Relaxed crystal structures

Ba3Sb2O (Cmcm), relaxed in r2SCAN+rVV10:
{"group": "Cmcm", "cell": {"a": 4.021, "b": 26.749, "c": 7.56}, "sites": [["Ba", "4c", 0, 0.2062, 0.25], ["Ba", "8f", 0, 0.4083, 0.0068], ["Sb", "4c", 0, 0.0028, 0.25], ["Sb", "4c", 0, 0.82, 0.25], ["O", "4c", 0, 0.6466, 0.25]]}

Sr3Sb2O (Cmcm), relaxed in r2SCAN+rVV10:
{"group": "Cmcm", "cell": {"a": 3.822, "b": 25.28, "c": 7.269}, "sites": [["Sr", "4c", 0, 0.2062, 0.25], ["Sr", "8f", 0, 0.4069, 0.0012], ["Sb", "4c", 0, 0.0021, 0.25], ["Sb", "4c", 0, 0.82, 0.25], ["O", "4c", 0, 0.6487, 0.25]]}

Ra3Bi2O (Cmcm), relaxed in r2SCAN+rVV10:
{"group": "Cmcm", "cell": {"a": 4.164, "b": 27.834, "c": 7.901}, "sites": [["Ra", "4c", 0, 0.2049, 0.25], ["Ra", "8f", 0, 0.4087, 0.0048], ["Bi", "4c", 0, 0.003, 0.25], ["Bi", "4c", 0, 0.8201, 0.25], ["O", "4c", 0, 0.6463, 0.25]]}
